Relaxed structures: In0.9375Ga0.0625As/In0.8125Al0.1875P on AlAs0.375Sb0.625(001)

Each layer is strained to the substrate's lattice, and an alloy is one quasirandom cell.

Bulk In0.8125Al0.1875P, strained in its (001) plane (In0.8125Al0.1875P), relaxed in r2SCAN+rVV10:
{"group": "C2", "cell": {"a": 11.954, "b": 11.954, "c": 11.202, "beta": 90.0}, "sites": [["Al", "2a", 0, 0.7458, 0], ["Al", "4c", 0.0002, 0.5021, 0.2473], ["In", "2a", 0, 0.2547, 0], ["In", "2b", 0, 0.2547, 0.5], ["In", "2b", 0, 0.7455, 0.5], ["In", "4c", 0.0002, 0.9975, 0.2473], ["In", "4c", 0.2456, 0.5001, 0.5007], ["In", "4c", 0.2457, 0.5, 0.9998], ["In", "4c", 0.2478, 0.7498, 0.7522], ["In", "4c", 0.248, 0.7501, 0.2469], ["P", "4c", 0.1126, 0.625, 0.8749], ["P", "4c", 0.1189, 0.6188, 0.3668], ["P", "4c", 0.1191, 0.3812, 0.133], ["P", "4c", 0.1195, 0.3819, 0.636], ["P", "4c", 0.1197, 0.868, 0.1145], ["P", "4c", 0.1253, 0.1254, 0.8777], ["P", "4c", 0.1257, 0.8745, 0.6224], ["P", "4c", 0.1259, 0.1251, 0.3747]]}

A superlattice of the two layers (5 Al, 24 As, 1 Ga, 42 In and 24 P atoms), relaxed in r2SCAN:
96
Lattice="8.4527 0 0 0 8.4527 0 0 0 35.2626" pbc="T T T"
In 8.432 8.43 0.723
In 8.431 4.246 0.763
In 4.247 4.25 0.773
In 4.246 8.43 0.772
As 6.353 0.001 2.316
As 2.11 4.235 2.297
As 6.342 4.225 2.333
As 2.1 8.443 2.282
In 2.108 6.343 3.847
In 2.109 2.11 3.855
In 6.344 2.109 3.867
In 6.345 6.343 3.858
As 4.235 2.11 5.419
As 8.445 2.112 5.427
As 0.002 6.341 5.398
As 4.225 6.342 5.389
In 4.248 4.245 6.957
In 8.432 4.245 6.961
In 4.248 8.434 6.959
In 8.432 8.435 6.963
As 2.114 0 8.469
As 2.114 4.226 8.47
As 6.34 4.324 8.559
As 6.339 8.355 8.557
In 2.112 2.111 10.007
In 6.342 2.112 10.005
In 2.112 6.341 10.007
Ga 6.342 6.342 10.005
As 4.325 6.342 11.448
As 0 2.104 11.549
As 4.227 2.111 11.538
As 8.355 6.348 11.459
In 4.245 4.248 13.041
In 8.435 4.248 13.045
In 4.245 8.431 13.049
In 8.434 8.431 13.079
As 6.321 0.001 14.637
As 2.115 4.235 14.575
As 6.339 4.225 14.605
As 2.131 8.445 14.607
In 2.139 6.325 16.149
In 2.14 2.128 16.161
In 6.315 2.128 16.168
In 6.314 6.325 16.158
As 8.444 2.097 17.686
As 4.225 6.233 17.737
As 0.002 6.356 17.651
As 4.237 2.219 17.771
Al 4.243 4.249 19.195
In 8.431 4.245 19.179
In 4.245 8.433 19.185
In 8.427 8.432 19.237
P 2.215 4.229 20.476
P 2.133 0 20.612
P 6.234 4.333 20.567
P 6.31 8.347 20.702
In 6.298 2.15 21.977
In 2.157 2.155 21.977
In 2.153 6.301 21.98
Al 6.299 6.302 21.979
P 0.001 2.121 23.344
P 8.348 6.323 23.257
P 4.331 6.232 23.383
P 4.229 2.217 23.472
In 8.435 4.244 24.745
In 8.433 8.429 24.748
Al 4.246 4.242 24.752
In 4.243 8.432 24.757
P 2.219 4.239 26.057
P 6.234 4.225 26.088
P 6.33 0.001 26.211
P 2.122 8.446 26.179
In 2.157 2.156 27.582
In 6.302 2.155 27.59
In 2.155 6.301 27.574
In 6.299 6.298 27.582
P 0.002 6.319 28.947
P 8.447 2.132 28.98
P 4.239 2.221 29.113
P 4.225 6.233 29.082
Al 4.242 4.246 30.428
In 8.432 4.244 30.418
In 4.245 8.436 30.423
In 8.43 8.434 30.384
P 2.216 4.229 31.714
P 2.102 0.001 31.795
P 6.235 4.332 31.803
P 6.347 8.35 31.883
In 2.132 2.137 33.186
In 6.322 2.134 33.184
In 2.13 6.319 33.186
Al 6.322 6.322 33.182
P 4.333 6.341 34.543
P 8.346 6.315 34.502
P 0 2.132 34.593
P 4.227 2.112 34.637
